Relaxed structures from a DFT study of the reaction Cl* + H* → HCl(g) (recombinative desorption) at two top atoms that surface each other across a trough (Ge-Cl and Ge-H) on otherwise H-covered Si(110)

They can include metastable forms and reference structures, such as a clean host or a free molecule. Learned potentials proposed many of the starting structures, and made any amorphous part.

A slab (ClGe2H23Si58), relaxed in r2SCAN+rVV10 with the first 24 atoms held:
84
Lattice="11.5311 0 0 0 10.8716 0 0 0 25" pbc="T T F"
H 0 0.499 6
H 3.844 0.499 6
H 7.687 0.499 6
H 1.922 3.578 6
H 5.766 3.578 6
H 9.609 3.578 6
H 0 5.934 6
H 3.844 5.934 6
H 7.687 5.934 6
H 1.922 9.014 6
H 5.766 9.014 6
H 9.609 9.014 6
Si 0 1.359 7.217
Si 3.844 1.359 7.217
Si 7.687 1.359 7.217
Si 1.922 2.718 7.217
Si 5.766 2.718 7.217
Si 9.609 2.718 7.217
Si 0 6.795 7.217
Si 3.844 6.795 7.217
Si 7.687 6.795 7.217
Si 1.922 8.154 7.217
Si 5.766 8.154 7.217
Si 9.609 8.154 7.217
Si -0.001 0 9.128
Si 3.845 0 9.131
Si 7.686 -0.001 9.13
Si 1.924 4.078 9.129
Si 5.765 4.079 9.129
Si 9.607 4.08 9.128
Si 0 5.431 9.126
Si 3.844 5.437 9.132
Si 7.686 5.437 9.132
Si 1.922 9.514 9.129
Si 5.765 9.512 9.133
Si 9.609 9.514 9.127
Si 7.688 1.364 11.047
Si 11.528 1.368 11.04
Si 1.922 2.72 11.048
Si 9.607 2.725 11.048
Si 0 6.785 11.045
Si 1.916 8.147 11.042
Si 9.614 8.147 11.039
Si 3.843 1.361 11.051
Si 5.766 2.72 11.051
Si 3.841 6.793 11.055
Si 7.688 6.795 11.052
Si 5.765 8.151 11.054
Si 9.621 9.511 12.949
Si 11.528 0.014 12.956
Si 1.921 4.072 12.972
Si 5.767 4.106 12.958
Si 9.607 4.078 12.973
Si 0 5.436 12.973
Si 3.834 5.438 12.978
Si 7.695 5.45 12.985
Si 1.905 9.514 12.951
Si 5.768 9.507 12.976
Si 3.836 10.853 12.956
Si 7.696 10.857 12.951
Ge 5.766 2.622 14.837
Si 3.785 1.313 14.886
Si 7.746 1.313 14.883
Si 11.528 1.366 14.879
Si 1.913 2.71 14.888
Si 9.616 2.714 14.887
Ge 3.829 6.827 14.923
Si 7.706 6.821 14.896
Si 11.524 6.813 14.878
Si 1.884 8.185 14.878
Si 5.793 8.166 14.905
Si 9.616 8.165 14.868
H 3.81 0.447 16.101
H 7.725 0.446 16.097
H 11.526 0.485 16.085
H 1.925 3.577 16.104
H 9.602 3.578 16.105
H 11.526 5.945 16.095
H 7.749 5.961 16.113
H 9.628 9.05 16.073
H 1.861 9.074 16.079
H 5.803 9.059 16.103
H 3.786 5.939 16.169
Cl 5.771 3.807 16.697

A slab (Ge2H22Si58), relaxed in r2SCAN+rVV10 with the first 24 atoms held:
82
Lattice="11.5311 0 0 0 10.8716 0 0 0 25" pbc="T T F"
H 0 0.499 6
H 3.844 0.499 6
H 7.687 0.499 6
H 1.922 3.578 6
H 5.766 3.578 6
H 9.609 3.578 6
H 0 5.934 6
H 3.844 5.934 6
H 7.687 5.934 6
H 1.922 9.014 6
H 5.766 9.014 6
H 9.609 9.014 6
Si 0 1.359 7.217
Si 3.844 1.359 7.217
Si 7.687 1.359 7.217
Si 1.922 2.718 7.217
Si 5.766 2.718 7.217
Si 9.609 2.718 7.217
Si 0 6.795 7.217
Si 3.844 6.795 7.217
Si 7.687 6.795 7.217
Si 1.922 8.154 7.217
Si 5.766 8.154 7.217
Si 9.609 8.154 7.217
Si 3.844 0.002 9.137
Si 7.69 0.001 9.133
Si 11.529 -0.001 9.129
Si 1.919 4.076 9.131
Si 5.769 4.074 9.128
Si 9.608 4.077 9.132
Si 3.847 5.425 9.12
Si 7.687 5.437 9.13
Si 11.53 5.436 9.131
Si 1.922 9.517 9.129
Si 5.766 9.517 9.129
Si 9.609 9.514 9.128
Si 11.529 1.356 11.047
Si 1.92 2.709 11.044
Si 5.775 2.722 11.049
Si 3.843 6.812 11.024
Si 7.693 6.798 11.049
Si 11.522 6.799 11.049
Si 1.915 8.155 11.05
Si 3.852 1.361 11.058
Si 7.686 1.358 11.052
Si 9.608 2.721 11.055
Si 5.772 8.157 11.052
Si 9.605 8.166 11.052
Si 3.862 5.348 12.89
Si 3.848 0.033 13.007
Si 7.69 0.048 13.01
Si 11.521 0.01 12.979
Si 5.786 4.032 12.997
Si 1.9 4.056 12.968
Si 9.602 4.074 12.981
Si 7.673 5.432 12.957
Si 11.526 5.435 12.962
Si 1.932 9.536 12.953
Si 5.768 9.548 12.951
Si 9.596 9.531 12.971
Ge 3.871 6.93 14.625
Si 3.887 1.428 14.908
Si 7.611 1.441 14.918
Si 11.517 1.38 14.886
Si 1.921 2.699 14.884
Si 9.585 2.706 14.892
Si 7.72 6.785 14.879
Si 11.514 6.792 14.879
Si 1.876 8.164 14.892
Si 5.845 8.18 14.891
Si 9.614 8.159 14.877
Ge 5.733 2.946 15.134
H 3.82 0.515 16.094
H 7.687 0.518 16.094
H 11.522 0.489 16.088
H 1.9 3.616 16.067
H 9.628 3.605 16.087
H 7.698 5.939 16.108
H 11.523 5.936 16.103
H 1.965 9.023 16.108
H 5.742 9.036 16.108
H 9.614 9.016 16.101

A slab (Ge2H22Si58), relaxed in r2SCAN+rVV10 with the first 24 atoms held:
82
Lattice="11.5311 0 0 0 10.8716 0 0 0 25" pbc="T T F"
H 0 0.499 6
H 3.844 0.499 6
H 7.687 0.499 6
H 1.922 3.578 6
H 5.766 3.578 6
H 9.609 3.578 6
H 0 5.934 6
H 3.844 5.934 6
H 7.687 5.934 6
H 1.922 9.014 6
H 5.766 9.014 6
H 9.609 9.014 6
Si 0 1.359 7.217
Si 3.844 1.359 7.217
Si 7.687 1.359 7.217
Si 1.922 2.718 7.217
Si 5.766 2.718 7.217
Si 9.609 2.718 7.217
Si 0 6.795 7.217
Si 3.844 6.795 7.217
Si 7.687 6.795 7.217
Si 1.922 8.154 7.217
Si 5.766 8.154 7.217
Si 9.609 8.154 7.217
Si 3.844 0 9.134
Si 7.687 -0.001 9.132
Si 1.923 4.076 9.13
Si 5.765 4.079 9.126
Si 9.609 4.08 9.128
Si 0.001 5.434 9.129
Si 3.844 5.435 9.126
Si 7.686 5.436 9.13
Si 1.922 9.513 9.132
Si 5.765 9.512 9.134
Si 9.61 9.514 9.128
Si 0 10.87 9.128
Si 7.691 1.363 11.05
Si 11.529 1.359 11.044
Si 1.92 2.714 11.047
Si 5.768 2.716 11.043
Si 9.611 2.722 11.047
Si -0.001 6.791 11.048
Si 3.842 6.796 11.044
Si 7.689 6.799 11.047
Si 9.611 8.154 11.044
Si 3.844 1.358 11.058
Si 1.92 8.15 11.051
Si 5.765 8.155 11.058
Si 7.694 0.005 12.969
Si 11.529 0.002 12.965
Si 1.919 4.069 12.966
Si 5.769 4.094 12.952
Si 9.609 4.078 12.969
Si 0.001 5.435 12.97
Si 3.84 5.42 12.954
Si 7.691 5.444 12.966
Si 1.915 9.507 12.971
Si 5.77 9.519 12.979
Si 9.612 9.51 12.965
Si 3.839 10.864 12.979
Si 3.809 1.354 14.902
Si 7.715 1.358 14.899
Si 11.527 1.365 14.878
Si 1.908 2.712 14.883
Ge 5.759 2.701 14.874
Si 9.617 2.715 14.883
Ge 3.851 6.805 14.883
Si 7.7 6.8 14.883
Si 11.524 6.798 14.884
Si 9.613 8.147 14.878
Si 1.897 8.152 14.9
Si 5.797 8.156 14.901
H 3.812 0.477 16.111
H 7.719 0.475 16.104
H 11.525 0.489 16.09
H 1.906 3.592 16.092
H 9.625 3.589 16.095
H 7.703 5.919 16.091
H 11.515 5.923 16.096
H 1.892 9.035 16.104
H 5.797 9.034 16.11
H 9.615 9.023 16.089
